Relaxed structures: Fm-3m Xe(100) on Fm-3m LuN(100)

5 cells of Xe(100) on 8 of LuN(100), with [031] along [001]; the film is strained by −2.5% and −2.5% in the plane and +3.4% along its normal. The learned potential PET-MAD placed the film on the substrate, for up to three pairs of terminations. DFT then relaxed up to 6 Å on each side of the interface, with the rest of the substrate held and the rest of the film rigid, and the same atoms of each slab alone.

The interface (Lu80N80Xe30), relaxed in r2SCAN+rVV10:
190
Lattice="6.6692 6.6692 0 -6.6692 6.6692 0 0 0 53.76" pbc="T T F"
N 0.001 0.001 6.653
Lu -1.666 1.668 6.653
Lu 1.668 1.668 6.653
N -3.334 3.335 6.653
N 0.001 3.335 6.653
N 3.335 3.335 6.653
Lu -5.001 5.002 6.653
Lu -1.666 5.002 6.653
Lu 1.668 5.002 6.653
Lu 5.003 5.002 6.653
N -3.334 6.67 6.653
N 0.001 6.67 6.653
N 3.335 6.67 6.653
Lu -1.666 8.337 6.653
Lu 1.668 8.337 6.653
N 0.001 10.004 6.653
N -1.667 1.67 8.934
N 1.667 1.67 8.934
N -5.002 5.004 8.934
N -1.667 5.004 8.934
N 1.667 5.004 8.934
N 5.002 5.004 8.934
N -1.668 8.339 8.934
N 1.667 8.339 8.934
Lu -3.333 3.334 8.954
Lu 0.001 3.334 8.954
Lu -6.668 6.668 8.954
Lu -3.333 6.668 8.954
Lu 0.002 6.668 8.954
Lu 3.336 6.668 8.954
Lu -3.333 10.003 8.954
Lu 0.002 10.003 8.954
N 0 0 11.294
Lu -1.667 1.667 11.294
Lu 1.667 1.667 11.294
N -3.335 3.335 11.294
N 0 3.335 11.294
N 3.335 3.335 11.294
Lu -5.002 5.002 11.294
Lu -1.667 5.002 11.294
Lu 1.667 5.002 11.294
Lu 5.002 5.002 11.294
N -3.335 6.669 11.294
N 0 6.669 11.294
N 3.335 6.669 11.294
Lu -1.667 8.336 11.294
Lu 1.667 8.336 11.294
N 0 10.004 11.294
Lu 0 0 13.652
N -1.667 1.667 13.652
N 1.667 1.667 13.652
Lu -3.335 3.335 13.652
Lu 0 3.335 13.652
Lu 3.335 3.335 13.652
N -5.002 5.002 13.652
N -1.667 5.002 13.652
N 1.667 5.002 13.652
N 5.002 5.002 13.652
Lu -3.335 6.669 13.652
Lu 0 6.669 13.652
Lu 3.335 6.669 13.652
N -1.667 8.336 13.652
N 1.667 8.336 13.652
Lu 0 10.004 13.652
N 0 0 16.01
Lu -1.667 1.667 16.01
Lu 1.667 1.667 16.01
N -3.335 3.335 16.01
N 0 3.335 16.01
N 3.335 3.335 16.01
Lu -5.002 5.002 16.01
Lu -1.667 5.002 16.01
Lu 1.667 5.002 16.01
Lu 5.002 5.002 16.01
N -3.335 6.669 16.01
N 0 6.669 16.01
N 3.335 6.669 16.01
Lu -1.667 8.336 16.01
Lu 1.667 8.336 16.01
N 0 10.004 16.01
Lu 0 0 18.368
N -1.667 1.667 18.368
N 1.667 1.667 18.368
Lu -3.335 3.335 18.368
Lu 0 3.335 18.368
Lu 3.335 3.335 18.368
N -5.002 5.002 18.368
N -1.667 5.002 18.368
N 1.667 5.002 18.368
N 5.002 5.002 18.368
Lu -3.335 6.669 18.368
Lu 0 6.669 18.368
Lu 3.335 6.669 18.368
N -1.667 8.336 18.368
N 1.667 8.336 18.368
Lu 0 10.004 18.368
N 0 0 20.726
Lu -1.667 1.667 20.726
Lu 1.667 1.667 20.726
N -3.335 3.335 20.726
N 0 3.335 20.726
N 3.335 3.335 20.726
Lu -5.002 5.002 20.726
Lu -1.667 5.002 20.726
Lu 1.667 5.002 20.726
Lu 5.002 5.002 20.726
N -3.335 6.669 20.726
N 0 6.669 20.726
N 3.335 6.669 20.726
Lu -1.667 8.336 20.726
Lu 1.667 8.336 20.726
N 0 10.004 20.726
Lu 0 0 23.084
N -1.667 1.667 23.084
N 1.667 1.667 23.084
Lu -3.335 3.335 23.084
Lu 0 3.335 23.084
Lu 3.335 3.335 23.084
N -5.002 5.002 23.084
N -1.667 5.002 23.084
N 1.667 5.002 23.084
N 5.002 5.002 23.084
Lu -3.335 6.669 23.084
Lu 0 6.669 23.084
Lu 3.335 6.669 23.084
N -1.667 8.336 23.084
N 1.667 8.336 23.084
Lu 0 10.004 23.084
Lu -1.667 1.666 25.441
Lu 1.663 1.666 25.435
N -3.333 3.334 25.448
N -0.001 3.333 25.448
N 3.333 3.335 25.443
Lu -1.668 4.997 25.435
Lu 1.667 5.001 25.435
Lu 5.002 5.005 25.435
N -3.335 6.668 25.443
N 0.002 6.669 25.443
N 3.335 6.671 25.448
N 6.667 6.67 25.448
Lu -1.667 8.335 25.43
Lu 1.671 8.335 25.435
N 0 10.005 25.443
Lu 1.667 11.67 25.435
N -1.668 1.668 27.718
Lu 0.002 3.336 27.736
N -5.003 5.002 27.706
N -1.661 5.006 27.707
N 1.666 5.003 27.706
N 4.994 4.999 27.707
Lu -6.667 6.666 27.736
Lu -3.334 6.67 27.718
Lu -0.002 6.668 27.719
Lu 3.332 6.665 27.736
N -5 8.33 27.707
N -1.668 8.337 27.696
N 1.663 8.344 27.707
Lu -3.332 10.002 27.719
Lu -0.001 10 27.719
Lu 3.332 10.005 27.736
Xe 0.939 3.083 31.22
Xe -3.055 4.279 31.222
Xe 2.429 6.944 31.223
Xe -0.247 12.432 31.221
Xe -1.649 8.365 31.361
Xe -1.653 1.685 34.322
Xe 3.685 4.353 34.327
Xe -0.327 5.676 34.316
Xe -4.334 7.015 34.32
Xe 1.023 9.674 34.321
Xe 1.011 3.015 37.458
Xe -2.99 4.349 37.458
Xe 2.345 7.017 37.458
Xe -1.657 8.351 37.458
Xe -0.323 12.352 37.458
Xe -1.657 1.681 40.623
Xe 3.679 4.349 40.623
Xe -0.323 5.683 40.623
Xe -4.324 7.017 40.623
Xe 1.011 9.684 40.623
Xe 1.006 3.001 43.843
Xe -2.995 4.335 43.843
Xe 2.34 7.002 43.843
Xe -1.661 8.336 43.843
Xe -0.327 12.338 43.843
Xe -1.672 1.679 47.108
Xe 3.664 4.347 47.108
Xe -0.338 5.681 47.108
Xe -4.339 7.014 47.108
Xe 0.996 9.682 47.108

The strained slab of Fm-3m Xe(100) alone (Xe30), relaxed in r2SCAN+rVV10:
30
Lattice="6.6692 6.6692 0 -6.6692 6.6692 0 0 0 30.24" pbc="T T F"
Xe 0.997 3.007 7.067
Xe -2.999 4.344 7.056
Xe 2.326 7.011 7.072
Xe -1.676 8.349 7.076
Xe -0.335 12.343 7.072
Xe -1.665 1.679 10.309
Xe 3.665 4.351 10.316
Xe -0.34 5.682 10.311
Xe -4.336 7.018 10.311
Xe 1.005 9.682 10.317
Xe 1.01 3.018 13.534
Xe -2.992 4.352 13.534
Xe 2.344 7.019 13.534
Xe -1.658 8.353 13.534
Xe -0.324 12.355 13.534
Xe -1.658 1.684 16.7
Xe 3.678 4.351 16.7
Xe -0.324 5.685 16.7
Xe -4.326 7.019 16.7
Xe 1.01 9.687 16.7
Xe 1.005 3.003 19.92
Xe -2.997 4.337 19.92
Xe 2.339 7.005 19.92
Xe -1.663 8.339 19.92
Xe -0.329 12.34 19.92
Xe -1.673 1.681 23.184
Xe 3.662 4.349 23.184
Xe -0.339 5.683 23.184
Xe -4.341 7.017 23.184
Xe 0.995 9.684 23.184
